Relaxed point defects in MgCu2Cs2I3Br3 (P21/m)

Each is one defect in a periodic cell, named by the atoms that it adds and removes. Nearby atoms may have rearranged, and its site needn't be the most stable one. Unless it was free, the lattice is the bulk crystal's, which may come from another functional.

One interstitial Cs atom (Br18Cs13Cu12I18Mg6, charge +1), loosely relaxed in r2SCAN+rVV10:
67
Lattice="-8.0751 -6.3918 0.1258 8.0751 -12.7836 -0.1258 -1.4283 6.3918 14.2331" pbc="T T T"
Cu 7.218 -12.651 0.749
Cu -0.877 -12.569 0.79
Cu -0.862 -9.845 0.808
Cu -0.879 -16.117 0.86
I -3.073 -11.192 0.877
I 1.375 -11.227 0.919
Cu -0.864 -6.291 0.889
Cu -0.874 -3.385 0.888
I 5.106 -11.196 1.039
I 1.289 -17.539 1.083
I -2.979 -4.857 1.21
I 1.281 -4.849 1.161
Cs 3.361 -8.044 2.627
Cs 3.561 -14.462 2.694
I -0.709 -14.272 2.835
Cs -4.898 -7.911 2.779
I -0.678 -8.155 2.853
I -0.672 -1.616 2.856
Cs -2.466 -11.107 4.422
Cs 0.936 -11.323 4.6
Cs -1.078 -4.902 4.928
Br 4.09 -11.197 4.98
Br -4.78 -4.805 5.01
Br 2.478 -4.831 4.986
Cs -0.422 1.663 4.953
Br 1.781 -14.341 6.017
Br -3.174 -8.075 6.038
Br 5.166 -7.81 6.03
Br 1.528 -8.207 6.105
Br -2.632 -1.725 6.222
Br 1.247 -1.506 6.156
Mg 2.973 -3.194 7.127
Mg 3.61 -9.589 7.17
Mg -4.864 -6.405 7.193
Mg 3.116 -6.42 7.158
Mg -4.573 -3.228 7.207
Mg -4.325 -0.041 7.279
Br 1.788 -11.288 8.06
Br -3.116 -11.117 8.065
Br -2.87 -4.968 8.154
Br 1.271 -4.882 8.245
Br -6.56 -4.67 8.23
Br -2.605 1.656 8.334
Cs -0.464 -14.389 9.22
Cs -0.771 -8.05 9.153
Br 3.403 -7.997 9.264
Br -4.833 -7.998 9.352
Br -4.483 -1.638 9.377
Cs -0.603 -1.593 9.369
I -0.727 -11.2 11.311
Cs -4.758 -4.815 11.374
I -0.811 -4.843 11.37
Cs 3.28 -4.842 11.39
Cs -4.702 1.597 11.541
I -0.615 1.604 11.46
I 1.653 -1.629 13.011
I 1.667 -8.053 13.052
I -2.728 -8.031 13.084
I -2.694 -1.591 13.109
I -2.67 4.768 13.115
Cu -0.504 -6.698 13.215
Cu -0.509 -2.984 13.232
I -6.433 -1.572 13.159
Cu -0.512 -9.409 13.264
Cu -8.576 -0.177 13.431
Cu -0.469 -0.221 13.365
Cu -0.463 3.387 13.393

One interstitial Cu atom (Br18Cs12Cu13I18Mg6, charge +1), loosely relaxed in r2SCAN+rVV10:
67
Lattice="-8.0751 -6.3918 0.1258 8.0751 -12.7836 -0.1258 -1.4283 6.3918 14.2331" pbc="T T T"
Cu -0.788 -16.191 0.787
Cu 7.259 -12.606 0.844
I 1.538 -11.039 0.84
Cu -0.761 -9.743 0.795
Cu -0.701 -12.45 0.915
Cu -0.799 -6.234 0.892
Cu -0.833 -3.408 0.903
I 1.373 -4.807 1.032
I -2.949 -4.856 1.106
I -2.9 -11.167 1.248
I -6.707 -4.746 1.284
I 5.237 -11.061 1.45
Cs 3.701 -14.621 2.688
Cs 3.25 -7.889 2.723
I -0.649 -8.023 2.831
Cs -4.68 -7.994 2.885
I -0.548 -1.665 2.879
I -0.379 -14.171 2.966
Cu 1.264 -12.23 3.105
Br 2.854 -11.403 4.707
Br 3.148 -4.804 4.94
Cs -0.554 1.567 5.008
Br -4.788 -4.869 5.073
Cs -0.794 -4.835 5.066
Cs -1.169 -11.058 5.187
Br 4.988 -8.064 5.917
Br 1.321 -8.038 6.101
Br -2.976 -1.643 6.104
Br 1.43 -1.623 6.14
Br 1.382 -14.546 6.182
Br -2.949 -8.046 6.168
Mg 3.191 -12.888 7.037
Mg 3.157 -9.58 7.124
Mg 3.203 -6.431 7.078
Mg 3.25 -3.237 7.137
Mg -4.755 -3.265 7.25
Mg -4.764 -6.442 7.258
Br -3.019 1.572 7.915
Br 1.366 -11.251 8.066
Br -2.885 -4.837 8.211
Br 1.398 -4.831 8.169
Br -2.995 -11.281 8.256
Br -6.591 -4.863 8.332
Cs -0.714 -14.352 9.24
Cs -0.747 -7.989 9.235
Br 3.285 -8.04 9.238
Cs -0.722 -1.568 9.188
Br -4.692 -8.043 9.402
Br -4.694 -1.61 9.368
I -0.855 1.644 11.332
I -0.746 -11.134 11.405
I -0.765 -4.79 11.358
Cs 3.282 -4.782 11.462
Cs -4.816 -4.739 11.543
Cs -4.83 1.591 11.451
Cu -0.543 -2.815 13.04
I 1.66 -1.528 13.006
I 1.687 -7.968 13.078
I 5.383 -7.918 13.071
I -2.761 -1.564 13.099
Cu -0.471 -6.595 13.238
I -6.472 -1.572 13.194
Cu -0.528 -0.149 13.24
Cu -0.452 -9.347 13.301
I -2.691 -7.937 13.269
Cu -0.529 3.396 13.303
Cu -8.572 -0.118 13.495

One interstitial Mg atom (Br18Cs12Cu12I18Mg7, charge +2), loosely relaxed in r2SCAN+rVV10:
67
Lattice="-8.0751 -6.3918 0.1258 8.0751 -12.7836 -0.1258 -1.4283 6.3918 14.2331" pbc="T T T"
Cu 7.272 -12.979 0.637
Cu -0.996 -2.901 0.711
I 5.462 -10.882 0.806
Cu -1.411 -9.027 0.828
Cu -1.016 -6.485 0.753
I -2.908 -4.696 0.797
Cu -0.581 -15.441 0.942
Cu -1.137 -12.912 0.932
I 1.115 -17.491 1.12
I -2.958 -11.087 1.145
I 1.019 -4.731 1.069
I 0.802 -10.868 1.243
Mg 3.222 -11.974 1.72
Cs 3.265 -7.779 2.778
Cs -4.871 -8.026 2.914
I -0.879 -1.539 2.947
I -0.91 -7.783 3.026
I -0.584 -14.188 3.141
Cs -4.633 -2.464 3.253
Br 3.373 -11.729 4.225
Cs -1 -11.016 5.02
Br 3.258 -4.874 4.953
Cs -0.631 1.567 5.063
Br -4.711 -5.111 5.222
Cs -0.726 -4.759 5.174
Br 1.479 -8.142 6.01
Br 5.097 -8.134 6.027
Br 1.538 -14.65 6.112
Br 1.426 -1.734 6.165
Br -2.921 -8.147 6.267
Br -2.839 -1.836 6.275
Mg 3.296 -6.486 7.061
Mg 3.302 -3.329 7.145
Mg 3.294 -9.603 7.206
Mg -4.72 -0.258 7.171
Mg -4.758 -6.582 7.381
Mg -4.706 -3.413 7.36
Br 1.496 -11.363 7.766
Br -2.939 1.464 7.916
Br 1.455 -4.947 8.145
Br -2.894 -11.364 8.241
Br -6.598 -4.942 8.329
Br -2.878 -4.961 8.377
Cs -0.703 -7.879 9.127
Cs -0.527 -14.288 9.258
Br 3.245 -8.091 9.278
Cs -0.581 -1.672 9.294
Br -4.719 -1.674 9.388
Br -4.741 -8.165 9.463
Cs 3.358 -4.794 11.284
Cs -4.619 1.534 11.306
I -0.731 1.623 11.295
I -0.34 -10.844 11.379
I -0.51 -4.78 11.501
Cs -4.839 -4.78 11.573
I 5.455 -7.816 12.611
I -2.752 -1.53 12.75
I -2.647 -7.893 12.914
I -6.497 -1.525 13.236
I 1.635 -1.533 13.181
Cu -0.581 -2.822 13.333
Cu -0.522 -0.125 13.304
Cu -8.514 0.046 13.349
Cu -0.506 3.361 13.275
Cu -0.304 -9.172 13.38
Cu -0.562 -6.47 13.505
I 1.736 -7.603 13.91

One interstitial Mg atom (Br18Cs12Cu12I18Mg7, charge +1, atomic moments summing to 0.3 μB), loosely relaxed in r2SCAN+rVV10:
67
Lattice="-8.0751 -6.3918 0.1258 8.0751 -12.7836 -0.1258 -1.4283 6.3918 14.2331" pbc="T T T"
Cu 7.163 -12.944 0.637
Cu -1.199 -9.102 0.777
Cu -0.967 -6.537 0.768
I -2.882 -4.778 0.823
Cu -1.016 -2.931 0.762
Cu -0.655 -15.474 0.864
Cu -1.05 -12.897 0.881
I 5.36 -10.877 0.859
I 1.058 -17.52 1.066
I -2.895 -11.076 1.119
I 1.046 -4.728 1.093
I 0.929 -10.891 1.159
Mg 3.261 -12.112 2.147
Cs 3.319 -7.763 2.742
Cs -4.844 -8.049 2.914
I -0.882 -1.527 2.947
I -0.875 -7.831 3.02
I -0.575 -14.213 3.074
Cs -4.676 -2.601 3.082
Br 3.378 -11.272 4.785
Br 3.284 -4.871 4.947
Cs -0.904 -11.059 5.058
Cs -0.7 1.602 5.097
Br -4.726 -5.135 5.235
Cs -0.717 -4.757 5.159
Br 1.482 -8.099 6.001
Br 5.177 -8.085 6.02
Br 1.544 -14.598 6.071
Br -2.872 -1.799 6.214
Br 1.437 -1.748 6.157
Br -2.901 -8.151 6.283
Mg 3.331 -9.681 7.039
Mg 3.319 -6.512 7.071
Mg 3.311 -3.339 7.147
Mg -4.723 -0.169 7.157
Mg -4.717 -3.375 7.329
Mg -4.753 -6.585 7.393
Br 1.478 -11.333 7.934
Br 1.461 -4.949 8.136
Br -2.896 1.466 8.093
Br -2.904 -11.35 8.247
Br -6.603 -4.93 8.317
Br -2.883 -4.946 8.352
Cs -0.574 -14.319 9.221
Br 3.293 -8.128 9.199
Cs -0.625 -7.894 9.183
Cs -0.619 -1.615 9.272
Br -4.737 -1.673 9.37
Br -4.757 -8.167 9.466
I -0.544 -10.975 11.338
Cs 3.316 -4.82 11.334
Cs -4.755 1.609 11.347
I -0.718 1.666 11.323
I -0.568 -4.72 11.471
Cs -4.826 -4.745 11.564
I 5.4 -7.875 12.658
I -2.764 -1.481 12.737
I -2.662 -7.855 12.862
I 1.643 -1.497 13.142
Cu -0.37 -9.215 13.274
Cu -0.584 -2.773 13.321
I -6.488 -1.524 13.261
Cu -0.509 -0.097 13.293
Cu -0.516 3.4 13.319
Cu -8.571 -0.031 13.358
I 1.715 -7.766 13.532
Cu -0.495 -6.473 13.45

Br in place of one Cs atom (Br19Cs11Cu12I18Mg6, charge -2), loosely relaxed in r2SCAN+rVV10:
66
Lattice="-8.0751 -6.3918 0.1258 8.0751 -12.7836 -0.1258 -1.4283 6.3918 14.2331" pbc="T T T"
Cu 7.159 -12.498 0.522
Cu -0.889 -16.166 0.733
Cu -0.951 -12.561 0.748
Cu -0.989 -9.879 0.711
I 5.006 -11.09 0.92
I 1.341 -17.443 0.997
I -3.162 -11.29 0.982
I 1.288 -11.255 1.033
I 1.068 -4.942 1.083
I -2.951 -4.842 1.269
I -0.76 -14.361 2.724
Cs 3.439 -14.403 2.696
Cs 3.201 -7.896 2.683
Cu -0.984 -5.956 2.688
Cs -4.751 -8.066 2.815
Cu -1.189 -3.617 2.769
I -0.615 -1.194 2.796
I -0.758 -8.435 2.868
Br 3.294 -11.168 4.839
Br -0.722 -4.799 4.818
Br 3.507 -4.809 4.867
Br -5.007 -4.744 5.001
Cs -0.747 -11.365 5.096
Cs -0.79 1.741 5.064
Br 1.366 -14.324 6.046
Br 1.586 -7.968 5.994
Br 5.273 -8.007 5.99
Br 1.455 -1.607 6.037
Br -2.953 -7.935 6.076
Br -3.005 -1.576 6.086
Mg 3.297 -12.767 7.007
Mg 3.363 -9.564 7.007
Mg 3.407 -6.364 7.004
Mg -4.723 -9.565 7.102
Mg -4.81 -6.37 7.106
Mg -4.828 -3.186 7.127
Br 1.509 -11.135 8.056
Br 1.618 -4.802 8.092
Br -2.9 1.585 8.135
Br -2.79 -11.159 8.151
Br -6.692 -4.768 8.212
Br -3.023 -4.753 8.177
Cs -0.671 -7.79 8.914
Cs -0.689 -1.774 9.042
Br 3.45 -7.989 9.168
Cs -0.645 -14.379 9.341
Br -4.706 -7.97 9.302
Br -4.806 -1.558 9.298
I -0.554 -10.989 11.231
I -0.628 -4.849 11.314
Cs 3.433 -4.803 11.307
I -0.756 1.446 11.285
Cs -4.807 -4.79 11.429
Cs -4.682 1.579 11.603
I 5.54 -7.931 12.854
I -2.691 -7.963 12.979
I -2.75 -1.701 13.048
I 1.642 -1.648 13.01
I 1.763 -7.932 13.056
I -6.592 -1.647 13.154
Cu -0.438 -9.262 13.265
Cu -0.449 -6.623 13.284
Cu -0.525 -3.01 13.281
Cu -0.551 -0.299 13.314
Cu -8.538 0.071 13.318
Cu -0.55 3.105 13.309

Br in place of one Cu atom (Br19Cs12Cu11I18Mg6, charge -2), relaxed in r2SCAN+rVV10:
66
Lattice="-8.0751 -6.3918 0.1258 8.0751 -12.7836 -0.1258 -1.4283 6.3918 14.2331" pbc="T T T"
Br 1.373 -6.725 0.101
Cu -1.024 -9.667 0.671
Cu -0.941 -12.533 0.775
Cu 7.124 -12.44 0.818
Cu -0.937 -16.212 0.926
I 1.226 -11.141 0.916
I 4.911 -11.088 0.93
I -2.855 -4.754 1.113
Cu -0.925 -3.072 1.086
Cu -0.502 -5.715 1.154
I -3.074 -11.199 1.273
I -6.77 -4.766 1.363
I 1.37 -3.808 1.919
Cs 3.321 -7.987 2.62
I -0.746 -14.352 2.831
Cs 3.145 -14.311 2.75
I -0.771 -7.994 2.768
Cs -4.452 -7.625 2.86
I -1.206 -1.236 3.052
Cs -0.791 -11.137 4.828
Br 3.254 -11.244 4.865
Br 3.474 -4.841 4.863
Br -4.844 -4.744 5.033
Cs -0.806 -4.686 4.984
Cs -0.757 1.759 5.12
Br 1.509 -7.994 5.933
Br 1.55 -1.635 5.945
Br 5.2 -8.077 5.968
Br -2.812 -7.964 6.019
Br 1.358 -14.412 6.063
Br -3.011 -1.628 6.23
Mg 3.308 -9.634 6.972
Mg 3.375 -6.426 6.969
Mg 3.239 -12.818 7.062
Mg -4.652 -9.613 7.076
Mg -4.718 -6.416 7.141
Mg -4.85 -3.219 7.252
Br 1.403 -11.181 8.019
Br 1.58 -4.803 7.981
Br -2.778 -11.28 8.1
Br -6.647 -4.9 8.238
Br -2.96 -4.765 8.158
Br -2.961 1.547 8.17
Cs -0.66 -8.284 8.967
Br 3.338 -8.071 9.111
Br -4.481 -8.048 9.157
Cs -0.673 -14.323 9.257
Br -4.937 -1.593 9.333
Cs -0.785 -1.742 9.366
I -0.669 -5.384 11.063
Cs 3.423 -5.215 11.236
I -0.651 -11.168 11.446
Cs -4.68 1.478 11.534
I -0.86 1.882 11.483
Cs -5.125 -5.117 11.705
I 1.648 -2.311 12.043
I -2.816 -2.218 12.55
I 5.393 -7.855 13.094
I -2.79 -8.066 13.182
I 1.676 -8.111 13.205
Cu -0.532 -6.678 13.279
I -6.429 -1.529 13.265
Cu -0.553 -9.337 13.398
Cu -0.445 -2.618 13.502
Cu -8.543 -0.151 13.597
Cu -0.466 3.372 13.609

Br in place of one Cu atom (Br19Cs12Cu11I18Mg6, charge -1, atomic moments summing to 0.9 μB), loosely relaxed in r2SCAN+rVV10:
66
Lattice="-8.0751 -6.3918 0.1258 8.0751 -12.7836 -0.1258 -1.4283 6.3918 14.2331" pbc="T T T"
Br 1.445 -7.17 0.215
Cu -1.03 -9.848 0.639
Cu -0.981 -12.573 0.803
Cu 7.106 -12.522 0.753
Cu -0.94 -16.227 0.881
I 4.916 -11.12 0.877
I 1.215 -11.203 1.026
Cu -0.974 -2.72 1.008
I -3.172 -11.306 1.167
I -2.641 -4.779 1.184
Cu -0.386 -6.11 1.303
I -6.774 -4.774 1.287
I 1.2 -4.042 1.662
Cs 3.222 -14.323 2.732
I -0.722 -14.392 2.814
I -0.918 -8.182 2.797
Cs 3.464 -8.086 2.824
Cs -4.635 -7.734 2.825
I -1.074 -1.181 3.099
Cs -0.774 -11.246 4.948
Br 3.258 -11.211 4.914
Br 3.402 -4.825 4.874
Br -4.84 -4.741 5.019
Cs -0.78 -4.697 4.977
Cs -0.756 1.789 5.198
Br 1.499 -7.97 5.998
Br -2.83 -7.947 5.988
Br 1.541 -1.62 6.007
Br 1.365 -14.395 6.088
Br 5.206 -8.052 6.061
Br -3.027 -1.593 6.182
Mg 3.299 -9.609 7.049
Mg 3.359 -6.39 7.021
Mg 3.231 -12.792 7.086
Mg -4.64 -9.593 7.095
Mg -4.682 -6.398 7.12
Mg -4.831 -3.207 7.219
Br 1.562 -4.766 8.048
Br -2.789 -11.238 8.106
Br 1.417 -11.161 8.078
Br -2.893 -4.731 8.124
Br -6.606 -4.884 8.231
Br -2.96 1.557 8.226
Cs -0.619 -8.044 9.097
Br -4.376 -7.998 9.157
Br 3.328 -8.019 9.167
Br -4.877 -1.606 9.333
Cs -0.959 -1.581 9.274
Cs -0.642 -14.42 9.366
Cs 3.463 -5.078 11.229
I -0.763 -5.052 11.33
I -0.657 -11.13 11.363
Cs -4.977 -4.959 11.551
Cs -4.698 1.536 11.575
I -0.814 1.716 11.551
I 1.638 -2.047 11.842
I -2.9 -2.068 12.708
I 5.354 -7.815 12.896
I -2.782 -8.061 13.124
I 1.664 -8.058 13.145
Cu -0.441 -2.824 13.104
I -6.484 -1.524 13.208
Cu -0.546 -9.37 13.363
Cu -0.536 -6.706 13.356
Cu -8.587 -0.116 13.515
Cu -0.529 3.414 13.496

Br in place of one Mg atom (Br19Cs12Cu12I18Mg5, charge -1), loosely relaxed in r2SCAN+rVV10:
66
Lattice="-8.0751 -6.3918 0.1258 8.0751 -12.7836 -0.1258 -1.4283 6.3918 14.2331" pbc="T T T"
Cu 7.134 -12.585 0.701
Cu -0.894 -16.213 0.851
Cu -0.905 -12.652 0.923
Cu -0.944 -9.803 0.937
Cu -0.974 -6.264 0.912
Cu -0.963 -3.399 0.875
I 5.004 -11.157 0.95
I -3.058 -11.258 1.098
I 1.245 -11.199 1.205
I -6.796 -4.85 1.209
I -3.084 -4.815 1.191
I 1.209 -4.841 1.161
Cs 3.372 -14.169 2.692
Cs -4.895 -8.229 2.734
I -0.699 -14.488 2.848
Cs 3.34 -7.979 2.827
I -0.811 -1.57 2.793
I -0.757 -8.021 2.891
Br -5.16 -4.26 4.801
Br 3.284 -11.12 4.912
Br 3.283 -4.807 4.909
Cs -0.653 -11.3 5.013
Cs -0.532 -4.714 5.076
Cs -0.773 1.488 5.181
Br -3.764 -6.293 5.326
Br 5.207 -7.979 6.019
Br 1.346 -1.709 6.043
Br 1.397 -14.263 6.094
Br 1.466 -7.962 6.114
Br -2.984 -1.532 6.144
Br -2.641 -8.396 6.199
Mg 3.283 -12.759 7.092
Mg 3.334 -9.545 7.094
Mg 3.358 -6.345 7.065
Mg 3.192 -3.031 7.206
Mg -4.785 -3.272 7.35
Br 1.459 -11.101 8.135
Br -2.856 -11.177 8.165
Br 1.49 -4.85 8.193
Br -2.748 -4.555 8.245
Br -2.916 1.62 8.223
Br -6.734 -4.656 8.267
Cs -0.578 -1.607 9.146
Cs -0.633 -14.455 9.233
Br 3.435 -7.96 9.236
Cs -0.871 -7.873 9.33
Br -4.78 -1.503 9.394
Br -4.707 -8.104 9.508
Cs -4.79 -4.904 11.308
Cs 3.326 -4.799 11.342
I -0.723 -11.212 11.364
I -0.775 1.503 11.441
I -0.668 -4.753 11.489
Cs -4.799 1.591 11.504
I 5.356 -8.021 12.962
I -2.681 -7.999 13.111
I 1.614 -8.016 13.076
I -6.498 -1.683 13.128
I -2.75 -1.657 13.156
I 1.631 -1.594 13.213
Cu -0.509 -9.441 13.328
Cu -0.499 -6.579 13.397
Cu -0.517 -2.987 13.44
Cu -0.555 -0.258 13.396
Cu -0.554 3.317 13.359
Cu -8.598 -0.231 13.451

Br in place of one Mg atom (Br19Cs12Cu12I18Mg5, charge -3), relaxed in r2SCAN+rVV10:
66
Lattice="-8.0751 -6.3918 0.1258 8.0751 -12.7836 -0.1258 -1.4283 6.3918 14.2331" pbc="T T T"
Cu -0.973 -9.571 0.715
Cu -1.017 -16.398 0.833
Cu -1.036 -12.894 0.821
Cu 7.084 -12.657 0.815
Cu -0.903 -6.129 0.757
I 4.859 -11.34 0.937
I -2.972 -11.19 0.916
Cu -0.935 -3.413 0.914
I -3.084 -4.819 1.041
I 1.076 -11.312 1.149
I 1.302 -4.688 1.164
I -6.846 -4.913 1.334
I -0.612 -7.901 2.665
I -0.936 -14.616 2.795
Cs 3.091 -14.44 2.754
Cs 3.271 -8.065 2.762
I -0.832 -1.653 2.915
Cs -4.744 -8.024 3.095
Br 3.167 -4.974 4.585
Cs -0.815 -11.385 4.834
Br 3.186 -11.17 4.822
Br -4.757 -4.724 4.768
Cs -0.602 1.479 5.181
Cs -0.823 -4.824 5.3
Br -2.46 -8.513 5.708
Br 1.098 -14.225 5.9
Br -3.289 -1.588 5.942
Br 1.441 -7.969 5.968
Br 5.089 -7.994 5.959
Br 1.584 -1.721 6.158
Mg 3.197 -6.163 6.86
Mg 3.258 -9.59 6.971
Mg 2.997 -12.931 7.08
Mg -4.349 -3.834 7.172
Mg -4.286 -8.51 7.446
Br 1.274 -11.027 7.941
Br -3.299 -6.123 7.929
Br -2.992 -11.158 8.089
Br -3.058 1.468 8.103
Br 1.318 -4.999 8.159
Br -6.632 -4.464 8.185
Br -2.552 -3.081 8.885
Cs -0.868 -14.335 8.967
Cs -0.534 -8.102 9.14
Br 3.373 -8.075 9.17
Cs 0.114 -1.223 9.383
Br -5.435 -1.243 9.519
Br -4.653 -8.456 9.965
Cs -4.668 -4.689 11.231
Cs 3.252 -5.166 11.283
I -0.7 -11.353 11.371
I -0.681 -5.016 11.44
Cs -4.772 1.617 11.392
I -0.661 1.856 11.352
I -2.534 -1.489 12.89
I 5.329 -8.006 13.025
I -2.737 -8.215 13.071
I 1.562 -8.182 13.134
I 1.479 -1.572 13.206
Cu -0.516 -3.216 13.287
Cu -0.463 0.142 13.285
Cu -0.567 -9.641 13.363
Cu -0.561 -6.74 13.387
I -6.348 -1.56 13.434
Cu -0.468 3.504 13.435
Cu -8.579 -0.282 13.528

Br in place of one Mg atom (Br19Cs12Cu12I18Mg5, charge -2, atomic moments summing to 0.8 μB), loosely relaxed in r2SCAN+rVV10:
66
Lattice="-8.0751 -6.3918 0.1258 8.0751 -12.7836 -0.1258 -1.4283 6.3918 14.2331" pbc="T T T"
Cu 7.133 -12.592 0.712
Cu -0.893 -16.189 0.881
Cu -0.924 -12.662 0.924
Cu -0.947 -9.806 0.931
Cu -0.982 -6.261 0.916
Cu -0.971 -3.399 0.863
I -3.071 -11.25 1.046
I 5.01 -11.158 0.983
I -3.096 -4.808 1.048
I 1.241 -11.216 1.195
I -6.811 -4.846 1.213
I 1.213 -4.83 1.158
Cs 3.344 -14.165 2.692
I -0.808 -1.588 2.802
I -0.745 -14.457 2.876
Cs -4.845 -8.249 2.857
I -0.707 -8.031 2.856
Cs 3.338 -7.975 2.86
Br -5.617 -4.103 4.721
Br 3.21 -11.131 4.943
Br -3.468 -5.982 4.906
Br 3.411 -4.867 4.933
Cs -0.735 -11.291 5.086
Cs -0.36 -4.69 5.112
Cs -0.911 1.472 5.184
Br 1.539 -1.663 6.025
Br 5.191 -8.044 6.082
Br 1.481 -7.932 6.13
Br -3.109 -1.576 6.095
Br 1.214 -14.144 6.2
Br -2.449 -8.482 6.279
Mg 3.196 -12.812 7.138
Mg 3.298 -9.571 7.121
Mg 3.363 -6.355 7.122
Mg -4.864 -3.432 7.145
Mg -4.643 -9.347 7.32
Br 1.425 -11.066 8.181
Br 1.552 -4.785 8.2
Br -2.804 -4.572 8.197
Br -2.962 1.555 8.236
Br -2.849 -11.319 8.299
Br -6.81 -4.679 8.258
Cs -0.534 -1.64 9.048
Cs -0.65 -14.444 9.297
Br 3.36 -8.007 9.28
Cs -0.784 -7.865 9.293
Br -4.823 -1.566 9.388
Br -4.619 -8.109 9.566
Cs -4.777 -4.876 11.241
I -0.68 -11.184 11.403
Cs 3.334 -4.803 11.366
I -0.767 1.492 11.445
I -0.669 -4.762 11.468
Cs -4.788 1.541 11.464
I 5.372 -8.003 12.938
I -2.68 -8.004 13.112
I 1.627 -8.002 13.086
I -2.74 -1.665 13.121
I -6.492 -1.676 13.19
I 1.625 -1.602 13.228
Cu -0.498 -9.421 13.37
Cu -0.501 -6.583 13.398
Cu -0.519 -3.002 13.432
Cu -0.559 -0.26 13.406
Cu -0.553 3.318 13.358
Cu -8.588 -0.203 13.472

I in place of one Cs atom (Br18Cs11Cu12I19Mg6, charge -2), loosely relaxed in r2SCAN+rVV10:
66
Lattice="-8.0751 -6.3918 0.1258 8.0751 -12.7836 -0.1258 -1.4283 6.3918 14.2331" pbc="T T T"
Cu 7.136 -12.491 0.56
Cu -0.913 -16.152 0.748
Cu -0.962 -12.555 0.722
Cu -1.01 -9.841 0.669
I 4.981 -11.083 0.933
I 1.313 -17.451 1.013
I -3.164 -11.275 0.969
I 1.263 -11.231 0.992
I 1.072 -4.939 1.006
I -2.975 -4.814 1.259
Cu -0.869 -5.884 2.582
Cs 3.382 -14.388 2.699
I -0.766 -14.335 2.72
Cs 3.17 -7.869 2.652
I -0.799 -8.385 2.825
I -0.635 -1.196 2.816
Cs -4.75 -8.044 2.851
Cu -1.368 -3.581 2.865
Br 3.3 -11.189 4.846
Br 3.549 -4.825 4.881
Br -5.005 -4.764 5.009
I -0.682 -4.823 4.953
Cs -0.714 -11.321 5.085
Cs -0.772 1.757 5.054
Br 1.359 -14.337 6.048
Br 1.612 -7.99 5.998
Br 5.303 -8.028 5.987
Br -2.925 -7.961 6.103
Br -3.017 -1.599 6.096
Br 1.487 -1.627 6.056
Mg 3.299 -12.786 7.012
Mg 3.392 -9.586 7.006
Mg 3.449 -6.39 7.006
Mg -4.689 -9.586 7.123
Mg -4.792 -6.388 7.121
Mg -4.837 -3.203 7.134
Br 1.525 -11.143 8.067
Br 1.677 -4.831 8.125
Br -2.882 1.553 8.13
Br -2.751 -11.184 8.158
Br -6.698 -4.793 8.211
Br -3.045 -4.763 8.212
Cs -0.639 -7.825 8.929
Cs -0.668 -1.748 9.049
Br 3.492 -8.013 9.172
Cs -0.641 -14.365 9.321
Br -4.687 -7.99 9.311
Br -4.824 -1.573 9.302
I -0.558 -11.03 11.262
I -0.64 -4.854 11.288
Cs 3.447 -4.816 11.321
I -0.741 1.505 11.283
Cs -4.819 -4.782 11.424
Cs -4.673 1.59 11.596
I 5.48 -7.915 12.882
I 1.637 -1.654 12.941
I -2.709 -7.975 12.967
I 1.734 -7.935 13.047
I -2.75 -1.688 12.971
Cu -0.535 -3.003 13.241
I -6.552 -1.623 13.18
Cu -0.465 -9.28 13.271
Cu -0.48 -6.628 13.26
Cu -0.545 -0.306 13.26
Cu -0.565 3.224 13.292
Cu -8.56 -0.004 13.36

I in place of one Cu atom (Br18Cs12Cu11I19Mg6, charge -1, atomic moments summing to 0.8 μB), relaxed in r2SCAN+rVV10:
66
Lattice="-8.0751 -6.3918 0.1258 8.0751 -12.7836 -0.1258 -1.4283 6.3918 14.2331" pbc="T T T"
I 1.814 -6.517 0.419
Cu -0.703 -6.994 0.621
Cu 7.089 -12.632 0.73
Cu -0.932 -12.581 0.838
Cu -0.957 -9.556 0.826
Cu -0.946 -16.236 0.933
I 1.224 -11.112 0.898
I 4.927 -11.144 0.892
I -2.32 -4.918 0.944
Cu -0.921 -2.679 0.948
I -2.98 -11.098 1.335
I -6.817 -4.842 1.286
I 1.385 -3.508 1.687
Cs -4.264 -7.508 2.734
Cs 3.088 -14.336 2.803
I -0.703 -14.384 2.858
Cs 3.576 -8.266 2.989
I -0.599 -8.122 3.033
I -1.307 -1.239 3.069
Cs -0.626 -4.681 4.845
Br 3.355 -4.943 4.885
Cs -0.83 -11.292 5.036
Br 3.252 -11.281 4.971
Br -4.942 -4.77 4.986
Cs -0.734 1.714 5.194
Br 1.475 -1.668 5.935
Br -2.911 -8.05 5.996
Br 1.531 -8.081 6.073
Br 1.339 -14.427 6.156
Br 5.256 -8.11 6.152
Br -3.042 -1.657 6.179
Mg 3.336 -3.264 6.95
Mg 3.335 -9.679 7.125
Mg -4.763 -6.461 7.095
Mg 3.345 -6.457 7.062
Mg -4.841 -3.273 7.215
Mg -4.823 -0.086 7.263
Br -2.91 -4.846 7.996
Br 1.493 -4.831 8.021
Br -2.863 -11.263 8.139
Br 1.442 -11.237 8.151
Br -2.932 1.48 8.245
Br -6.615 -4.934 8.259
Cs -0.729 -8.151 8.969
Br -4.553 -8.062 9.165
Br 3.333 -8.06 9.229
Cs -0.897 -1.725 9.178
Cs -0.593 -14.33 9.382
Br -4.803 -1.708 9.365
I -0.911 -5.241 11.128
Cs 3.266 -5.07 11.241
I -0.767 -11.04 11.385
Cs -4.723 1.652 11.513
I -0.82 1.804 11.516
Cs -4.981 -5.002 11.637
I 1.444 -2.113 11.98
I -2.788 -1.976 12.713
I 5.305 -7.796 12.819
I -6.441 -1.387 13.024
I -2.88 -8.039 13.237
I 1.595 -8.056 13.251
Cu -0.607 -6.652 13.253
Cu -0.619 -9.325 13.386
Cu -8.62 -0.112 13.443
Cu -0.486 3.55 13.41
Cu -0.382 -2.401 13.698
